Relaxed structures from a DFT study of interstitial H near the interface of pseudomorphic Al0.25Ga0.75N on GaN(0001)

They can include metastable forms and reference structures, such as a clean host or a free molecule. Learned potentials proposed many of the starting structures, and made any amorphous part.

A periodic cell (Al40Ga280HN320, charge -1), relaxed in HSE06:
641
Lattice="12.7344 11.0283 0 -12.7344 11.0283 0 0 0 25.7721" pbc="T T T"
N -0.001 1.838 0.706
N -4.779 4.594 0.706
N -1.592 4.594 0.703
N 1.59 4.594 0.703
N 4.777 4.594 0.706
N -6.37 7.353 0.665
N -3.187 7.356 0.706
N -0.001 7.354 0.659
N 3.185 7.356 0.706
N 6.368 7.353 0.665
N -11.142 10.106 0.709
N -7.963 10.109 0.711
N -4.776 10.11 0.709
N -1.595 10.11 0.707
N 1.593 10.11 0.707
N 4.774 10.11 0.709
N 7.96 10.109 0.711
N 11.139 10.106 0.709
N -9.551 12.866 0.662
N -6.369 12.869 0.711
N -3.185 12.866 0.668
N -0.001 12.868 0.712
N 3.182 12.866 0.668
N 6.367 12.869 0.711
N 9.549 12.866 0.662
N -4.779 15.622 0.712
N -1.591 15.621 0.713
N 1.589 15.621 0.713
N 4.776 15.622 0.712
N -3.184 18.382 0.712
N -0.001 18.379 0.667
N 3.182 18.382 0.712
Ga -3.185 3.67 1.331
Ga -0.001 3.676 1.341
Ga 3.183 3.67 1.331
Ga -4.783 6.435 1.332
Ga -1.589 6.437 1.328
Ga 1.586 6.437 1.328
Ga 4.78 6.435 1.332
Ga -9.552 9.19 1.35
Ga -6.369 9.185 1.336
Ga -3.185 9.193 1.345
Ga -0.001 9.186 1.332
Ga 3.182 9.193 1.345
Ga 6.366 9.185 1.336
Ga 9.549 9.19 1.35
Ga -11.137 11.95 1.332
Ga -1.598 11.949 1.338
Ga 1.596 11.949 1.338
Ga 11.135 11.95 1.332
Ga -7.966 11.951 1.337
Ga -4.773 11.951 1.337
Ga 4.77 11.951 1.337
Ga 7.964 11.951 1.337
Ga -3.185 14.698 1.339
Ga 3.183 14.698 1.339
Ga -4.781 17.464 1.337
Ga -1.588 17.464 1.338
Ga 1.586 17.464 1.338
Ga 4.779 17.464 1.337
Ga -0.001 20.213 1.336
Ga -6.37 14.705 1.351
Ga -0.001 14.703 1.352
Ga 6.367 14.705 1.351
N -3.187 3.673 3.283
N -0.001 3.673 3.287
N 3.184 3.673 3.283
N -4.783 6.433 3.285
N -1.594 6.436 3.279
N 1.592 6.436 3.279
N 4.781 6.433 3.285
N -9.552 9.189 3.3
N -6.37 9.189 3.292
N -3.186 9.196 3.293
N -0.001 9.191 3.284
N 3.183 9.196 3.293
N 6.367 9.189 3.292
N 9.549 9.189 3.3
N -11.138 11.946 3.285
N -7.964 11.95 3.293
N -1.595 11.947 3.294
N 1.593 11.947 3.294
N 7.961 11.95 3.293
N 11.135 11.946 3.284
N -4.777 11.95 3.293
N 4.774 11.95 3.293
N -6.37 14.705 3.302
N -3.186 14.701 3.295
N -0.001 14.703 3.303
N 3.183 14.701 3.295
N 6.368 14.705 3.302
N -4.777 17.461 3.293
N -1.591 17.461 3.294
N 1.588 17.461 3.294
N 4.775 17.461 3.293
N -0.001 20.216 3.291
Ga -0.001 1.831 3.917
Ga -4.771 4.596 3.935
Ga -1.594 4.596 3.92
Ga 1.592 4.596 3.92
Ga 4.769 4.596 3.935
Ga -6.369 7.352 3.934
Ga -3.19 7.355 3.918
Ga -0.001 7.353 3.923
Ga 3.188 7.355 3.918
Ga 6.366 7.352 3.935
Ga -11.144 10.11 3.931
Ga -7.96 10.111 3.933
Ga -4.778 10.111 3.932
Ga -1.59 10.106 3.935
Ga 1.588 10.106 3.935
Ga 4.776 10.111 3.932
Ga 7.958 10.111 3.933
Ga 11.142 10.11 3.931
Ga -9.554 12.871 3.938
Ga -6.371 12.867 3.934
Ga -3.185 12.864 3.937
Ga -0.001 12.863 3.935
Ga 3.183 12.864 3.937
Ga 6.368 12.867 3.934
Ga 9.552 12.871 3.938
Ga -4.778 15.623 3.934
Ga -1.594 15.622 3.934
Ga 1.592 15.622 3.934
Ga 4.776 15.623 3.934
Ga -3.185 18.379 3.932
Ga -0.001 18.38 3.936
Ga 3.183 18.379 3.932
N -0.001 1.818 5.859
N -4.769 4.596 5.889
N -1.592 4.597 5.863
N 1.59 4.597 5.863
N 4.767 4.596 5.889
N -6.373 7.354 5.887
N -3.202 7.363 5.86
N -0.001 7.352 5.865
N 3.2 7.363 5.86
N 6.371 7.355 5.887
N -11.143 10.105 5.885
N -7.963 10.113 5.888
N -4.781 10.114 5.886
N -1.589 10.104 5.889
N 1.587 10.104 5.889
N 4.779 10.114 5.886
N 7.96 10.113 5.888
N 11.141 10.105 5.885
N -9.556 12.873 5.891
N -6.372 12.868 5.889
N -3.185 12.864 5.891
N -0.001 12.862 5.889
N 3.182 12.864 5.891
N 6.37 12.868 5.889
N 9.554 12.873 5.891
N -4.779 15.622 5.889
N -1.594 15.621 5.889
N 1.591 15.621 5.889
N 4.776 15.622 5.889
N -3.184 18.378 5.887
N -0.001 18.378 5.889
N 3.181 18.378 5.887
Ga -3.166 3.688 6.547
Ga -0.001 3.662 6.495
Ga 3.164 3.688 6.547
Ga -4.776 6.436 6.524
Ga -1.606 6.441 6.496
Ga 1.603 6.441 6.496
Ga 4.774 6.436 6.524
Ga -9.553 9.189 6.525
Ga -6.371 9.193 6.526
Ga -3.187 9.191 6.524
Ga -0.001 9.171 6.547
Ga 3.185 9.19 6.524
Ga 6.368 9.193 6.526
Ga 9.55 9.189 6.525
Ga -11.146 11.947 6.523
Ga -4.781 11.949 6.527
Ga -1.592 11.939 6.529
Ga 1.59 11.939 6.529
Ga 4.779 11.949 6.527
Ga 11.144 11.947 6.523
Ga -7.967 11.953 6.529
Ga 7.965 11.953 6.529
Ga -6.378 14.708 6.53
Ga -3.187 14.702 6.527
Ga -0.001 14.7 6.527
Ga 3.185 14.702 6.527
Ga 6.375 14.707 6.528
Ga -4.776 17.46 6.526
Ga -1.593 17.459 6.526
Ga 1.591 17.459 6.526
Ga 4.774 17.46 6.526
Ga -0.001 20.218 6.525
N -0.001 3.592 8.41
N -1.665 6.477 8.41
N 1.663 6.477 8.41
N -3.149 3.698 8.497
N 3.147 3.698 8.497
N -4.796 6.437 8.478
N 4.794 6.437 8.478
N -9.551 9.184 8.483
N -6.375 9.195 8.481
N -3.198 9.208 8.48
N -0.001 9.153 8.497
N 3.196 9.208 8.48
N 6.372 9.195 8.481
N 9.549 9.184 8.483
N -11.136 11.929 8.477
N -1.592 11.939 8.484
N 1.59 11.939 8.484
N 11.134 11.929 8.477
N -7.969 11.954 8.483
N -4.784 11.955 8.482
N 4.781 11.955 8.482
N 7.966 11.954 8.483
N -6.379 14.71 8.486
N -3.187 14.702 8.482
N -0.001 14.7 8.484
N 3.184 14.702 8.482
N 6.376 14.708 8.485
N -4.771 17.459 8.481
N -1.592 17.457 8.481
N 1.59 17.457 8.481
N 4.768 17.459 8.481
N -0.001 20.213 8.481
Ga -0.001 1.817 9.102
Ga -4.749 4.599 9.118
Ga 4.747 4.599 9.118
Ga 1.484 4.658 9.149
Ga -0.001 7.232 9.147
Ga -6.376 7.354 9.115
Ga -3.203 7.363 9.102
Ga 3.2 7.363 9.102
Ga 6.373 7.354 9.115
Ga -11.142 10.104 9.118
Ga -7.964 10.116 9.117
Ga -4.783 10.117 9.118
Ga -1.581 10.088 9.118
Ga 1.578 10.088 9.118
Ga 4.781 10.117 9.118
Ga 7.962 10.116 9.117
Ga 11.14 10.104 9.118
Ga -9.567 12.889 9.115
Ga -6.377 12.871 9.118
Ga -3.184 12.861 9.114
Ga -0.001 12.857 9.118
Ga 3.182 12.861 9.114
Ga 6.374 12.871 9.118
Ga 9.564 12.889 9.115
Ga -4.782 15.622 9.117
Ga -1.595 15.62 9.117
Ga 1.593 15.62 9.117
Ga 4.78 15.622 9.117
Ga -3.184 18.376 9.118
Ga -0.001 18.377 9.115
Ga 3.181 18.376 9.118
Ga -1.486 4.659 9.15
H -0.001 5.511 9.798
N -0.001 1.837 11.069
N -4.785 4.595 11.079
N -1.639 4.572 11.133
N 1.636 4.572 11.133
N 4.782 4.595 11.079
N -3.184 7.35 11.069
N 3.182 7.35 11.069
N -6.369 7.352 11.07
N -0.001 7.403 11.127
N 6.367 7.352 11.072
N -11.146 10.109 11.077
N -7.957 10.107 11.075
N -4.78 10.112 11.077
N -1.595 10.121 11.079
N 1.593 10.121 11.079
N 4.777 10.111 11.077
N 7.955 10.107 11.075
N 11.144 10.109 11.077
N -9.546 12.858 11.074
N -6.367 12.863 11.078
N -3.187 12.87 11.07
N -0.001 12.866 11.077
N 3.184 12.87 11.07
N 6.365 12.863 11.078
N 9.544 12.857 11.074
N -4.771 15.626 11.075
N -1.595 15.625 11.075
N 1.592 15.625 11.075
N 4.768 15.626 11.075
N -3.184 18.377 11.076
N -0.001 18.38 11.07
N 3.182 18.377 11.076
Ga -3.205 3.662 11.729
Ga -0.001 3.689 11.7
Ga 3.202 3.662 11.729
Ga -4.773 6.433 11.709
Ga -1.581 6.428 11.711
Ga 1.578 6.428 11.711
Ga 4.771 6.433 11.709
Ga -9.552 9.191 11.701
Ga -6.367 9.186 11.711
Ga -3.181 9.187 11.697
Ga -0.001 9.212 11.729
Ga 3.179 9.187 11.697
Ga 6.365 9.187 11.711
Ga 9.55 9.191 11.701
Ga -7.961 11.944 11.711
Ga -4.775 11.948 11.712
Ga 4.772 11.948 11.712
Ga 7.959 11.944 11.711
Ga -11.143 11.954 11.709
Ga -1.598 11.952 11.711
Ga 1.596 11.952 11.711
Ga 11.141 11.954 11.709
Ga -6.365 14.706 11.7
Ga -3.185 14.703 11.711
Ga -0.001 14.704 11.7
Ga 3.182 14.703 11.711
Ga 6.362 14.705 11.7
Ga -4.78 17.463 11.712
Ga -1.591 17.462 11.712
Ga 1.589 17.462 11.712
Ga 4.777 17.463 11.712
Ga -0.001 20.217 11.712
N -3.198 3.634 13.695
N 3.196 3.634 13.695
N -0.001 3.673 13.66
N -4.808 6.45 13.675
N -1.566 6.452 13.684
N 1.563 6.452 13.684
N 4.805 6.45 13.675
N -9.552 9.19 13.651
N -6.368 9.155 13.675
N -3.185 9.191 13.651
N -0.001 9.171 13.695
N 3.182 9.191 13.651
N 6.365 9.155 13.675
N 9.549 9.19 13.651
N -11.113 11.964 13.675
N -7.988 11.961 13.676
N -4.746 11.965 13.675
N -1.624 11.969 13.676
N 1.622 11.969 13.676
N 4.743 11.965 13.675
N 7.985 11.961 13.676
N 11.11 11.964 13.675
N -6.364 14.704 13.653
N -3.184 14.671 13.674
N -0.001 14.706 13.651
N 3.181 14.671 13.674
N 6.362 14.704 13.651
N -4.806 17.479 13.675
N -1.563 17.479 13.675
N 1.56 17.479 13.675
N 4.804 17.479 13.675
N -0.001 20.183 13.675
Ga -0.001 1.841 14.288
Ga -4.782 4.594 14.293
Ga -1.595 4.592 14.283
Ga 1.593 4.592 14.283
Ga 4.78 4.594 14.293
Al -6.367 7.352 14.274
Ga -3.184 7.353 14.288
Al -0.001 7.356 14.271
Ga 3.181 7.353 14.288
Al 6.365 7.351 14.274
Ga -11.142 10.109 14.287
Ga -7.96 10.107 14.289
Ga -4.774 10.108 14.287
Ga -1.597 10.113 14.293
Ga 1.595 10.113 14.293
Ga 4.771 10.108 14.287
Ga 7.958 10.107 14.289
Ga 11.14 10.109 14.287
Al -9.549 12.862 14.28
Ga -6.368 12.868 14.289
Al -3.185 12.868 14.276
Ga -0.001 12.869 14.289
Al 3.183 12.868 14.276
Ga 6.366 12.868 14.289
Al 9.547 12.862 14.28
Ga -4.777 15.623 14.289
Ga -1.591 15.623 14.289
Ga 1.589 15.623 14.289
Ga 4.775 15.623 14.289
Ga -3.185 18.382 14.289
Al -0.001 18.381 14.275
Ga 3.183 18.382 14.289
N -0.001 1.87 16.249
N -1.564 4.577 16.248
N 1.562 4.577 16.248
N -6.369 7.352 16.171
N -3.187 7.389 16.249
N -0.001 7.354 16.173
N 3.184 7.389 16.249
N 6.367 7.352 16.172
N -11.114 10.09 16.247
N -7.99 10.09 16.248
N -4.747 10.092 16.247
N 4.745 10.092 16.247
N 7.988 10.09 16.248
N 11.111 10.09 16.247
N -9.551 12.862 16.177
N -6.368 12.901 16.248
N -3.185 12.868 16.172
N -0.001 12.902 16.248
N 3.183 12.868 16.172
N 6.366 12.901 16.248
N 9.549 12.862 16.177
N -4.806 15.606 16.248
N -1.562 15.606 16.247
N 1.56 15.606 16.247
N 4.803 15.606 16.248
N -3.184 18.415 16.247
N -0.001 18.38 16.172
N 3.182 18.415 16.247
N -4.81 4.579 16.252
N 4.808 4.579 16.252
N -1.626 10.095 16.252
N 1.624 10.095 16.252
Ga -3.185 3.667 16.845
Al -0.001 3.676 16.84
Ga 3.183 3.667 16.846
Ga -4.784 6.438 16.849
Ga -1.586 6.437 16.844
Ga 1.583 6.437 16.844
Ga 4.781 6.438 16.849
Al -9.552 9.19 16.844
Ga -6.368 9.181 16.848
Al -3.186 9.19 16.845
Ga -0.001 9.183 16.846
Al 3.183 9.19 16.845
Ga 6.366 9.181 16.848
Al 9.55 9.19 16.844
Ga -11.137 11.95 16.849
Ga -7.966 11.95 16.849
Ga 7.964 11.95 16.849
Ga 11.135 11.95 16.849
Ga -4.769 11.951 16.848
Ga -1.601 11.953 16.85
Ga 1.598 11.953 16.85
Ga 4.767 11.951 16.848
Al -6.367 14.704 16.846
Ga -3.185 14.697 16.849
Al -0.001 14.705 16.845
Ga 3.182 14.697 16.849
Al 6.365 14.704 16.846
Ga -4.784 17.466 16.848
Ga -1.586 17.465 16.849
Ga 1.583 17.465 16.849
Ga 4.781 17.466 16.848
Ga -0.001 20.21 16.848
N -0.001 3.675 18.736
N -9.552 9.19 18.738
N -3.186 9.191 18.739
N 3.183 9.191 18.739
N 9.55 9.19 18.738
N -6.367 14.704 18.739
N -0.001 14.705 18.738
N 6.364 14.704 18.739
N -3.186 3.638 18.806
N 3.183 3.638 18.806
N -4.81 6.452 18.808
N -1.561 6.452 18.805
N 1.559 6.452 18.805
N 4.808 6.452 18.808
N -6.369 9.152 18.807
N -0.001 9.154 18.806
N 6.366 9.153 18.807
N -11.111 11.965 18.808
N -7.991 11.965 18.808
N -4.744 11.966 18.807
N -1.625 11.968 18.808
N 1.623 11.968 18.808
N 4.741 11.966 18.807
N 7.989 11.965 18.808
N 11.109 11.965 18.808
N -3.184 14.667 18.807
N 3.182 14.667 18.807
N -4.809 17.48 18.807
N -1.56 17.48 18.807
N 1.558 17.48 18.807
N 4.806 17.48 18.807
N -0.001 20.18 18.806
Ga -0.001 1.846 19.407
Ga -4.783 4.591 19.408
Ga -1.586 4.591 19.405
Ga 1.584 4.591 19.405
Ga 4.781 4.591 19.408
Al -6.369 7.352 19.409
Ga -3.184 7.36 19.407
Al -0.001 7.352 19.405
Ga 3.182 7.36 19.407
Al 6.366 7.352 19.409
Ga -11.137 10.105 19.409
Ga -7.967 10.105 19.409
Ga -4.77 10.105 19.409
Ga -1.6 10.106 19.408
Ga 1.597 10.106 19.408
Ga 4.768 10.105 19.409
Ga 7.964 10.105 19.409
Ga 11.135 10.105 19.409
Al -9.552 12.866 19.407
Ga -6.368 12.874 19.41
Al -3.185 12.867 19.409
Ga -0.001 12.875 19.41
Al 3.182 12.867 19.409
Ga 6.365 12.874 19.41
Al 9.549 12.866 19.407
Ga -4.783 15.62 19.41
Ga -1.586 15.62 19.41
Ga 1.584 15.62 19.41
Ga 4.78 15.62 19.41
Ga -3.185 18.388 19.41
Al -0.001 18.38 19.409
Ga 3.182 18.388 19.41
N -6.369 7.352 21.299
N -0.001 7.353 21.296
N 6.367 7.352 21.299
N -9.552 12.866 21.297
N -3.185 12.867 21.299
N 3.183 12.867 21.299
N 9.549 12.866 21.297
N -0.001 18.38 21.299
N -0.001 1.875 21.366
N -4.81 4.576 21.367
N -1.561 4.576 21.365
N 1.559 4.576 21.365
N 4.807 4.576 21.367
N -3.185 7.39 21.366
N 3.183 7.39 21.366
N -11.111 10.089 21.368
N -7.993 10.09 21.368
N -4.745 10.091 21.368
N -1.626 10.091 21.367
N 1.623 10.091 21.367
N 4.743 10.091 21.368
N 7.99 10.09 21.368
N 11.109 10.089 21.368
N -6.368 12.904 21.368
N -0.001 12.904 21.369
N 6.366 12.904 21.368
N -4.808 15.605 21.368
N -1.56 15.605 21.369
N 1.558 15.605 21.369
N 4.806 15.605 21.368
N -3.184 18.417 21.368
N 3.182 18.417 21.368
Ga -3.185 3.667 21.968
Al -0.001 3.676 21.968
Ga 3.182 3.667 21.968
Ga -4.784 6.438 21.969
Ga -1.586 6.438 21.967
Ga 1.583 6.437 21.967
Ga 4.782 6.437 21.969
Al -9.552 9.19 21.972
Ga -6.369 9.182 21.971
Al -3.185 9.191 21.971
Ga -0.001 9.182 21.968
Al 3.183 9.191 21.97
Ga 6.366 9.182 21.971
Al 9.55 9.19 21.972
Ga -11.136 11.951 21.969
Ga -7.968 11.951 21.97
Ga -4.769 11.952 21.972
Ga -1.601 11.952 21.971
Ga 1.598 11.952 21.971
Ga 4.767 11.952 21.972
Ga 7.965 11.951 21.97
Ga 11.134 11.951 21.969
Al -6.368 14.704 21.972
Ga -3.185 14.696 21.972
Al -0.001 14.704 21.974
Ga 3.182 14.696 21.972
Al 6.366 14.704 21.972
Ga -4.784 17.466 21.971
Ga -1.586 17.466 21.972
Ga 1.583 17.465 21.972
Ga 4.781 17.466 21.971
Ga -0.001 20.209 21.971
N -3.186 3.636 23.924
N 3.183 3.636 23.924
N -0.001 3.675 23.861
N -4.812 6.453 23.925
N -1.559 6.454 23.923
N 1.557 6.454 23.923
N 4.81 6.453 23.925
N -9.552 9.19 23.865
N -6.369 9.151 23.927
N -3.185 9.191 23.863
N -0.001 9.152 23.924
N 3.183 9.191 23.863
N 6.366 9.151 23.927
N 9.549 9.19 23.865
N -11.109 11.966 23.925
N -7.994 11.967 23.926
N -4.742 11.968 23.928
N -1.627 11.968 23.927
N 1.625 11.968 23.927
N 4.74 11.968 23.928
N 7.991 11.967 23.926
N 11.107 11.966 23.925
N -6.368 14.704 23.864
N -3.185 14.665 23.929
N -0.001 14.705 23.867
N 3.182 14.665 23.929
N 6.365 14.704 23.864
N -4.81 17.481 23.928
N -1.559 17.481 23.929
N 1.556 17.481 23.929
N 4.808 17.481 23.928
N -0.001 20.178 23.927
Ga -0.001 1.843 24.527
Ga -4.781 4.592 24.528
Ga -1.589 4.593 24.525
Ga 1.587 4.593 24.525
Ga 4.779 4.592 24.528
Al -6.369 7.352 24.539
Ga -3.185 7.358 24.527
Al -0.001 7.353 24.535
Ga 3.183 7.358 24.527
Al 6.367 7.352 24.539
Ga -11.139 10.106 24.529
Ga -7.965 10.107 24.531
Ga -4.773 10.107 24.53
Ga -1.597 10.107 24.528
Ga 1.595 10.107 24.528
Ga 4.77 10.107 24.53
Ga 7.962 10.107 24.531
Ga 11.137 10.106 24.529
Al -9.551 12.866 24.537
Ga -6.369 12.872 24.531
Al -3.185 12.866 24.541
Ga -0.001 12.871 24.532
Al 3.182 12.866 24.541
Ga 6.366 12.872 24.531
Al 9.549 12.866 24.537
Ga -4.781 15.62 24.532
Ga -1.589 15.62 24.533
Ga 1.586 15.62 24.533
Ga 4.779 15.62 24.532
Ga -3.185 18.385 24.532
Al -0.001 18.38 24.541
Ga 3.182 18.385 24.532
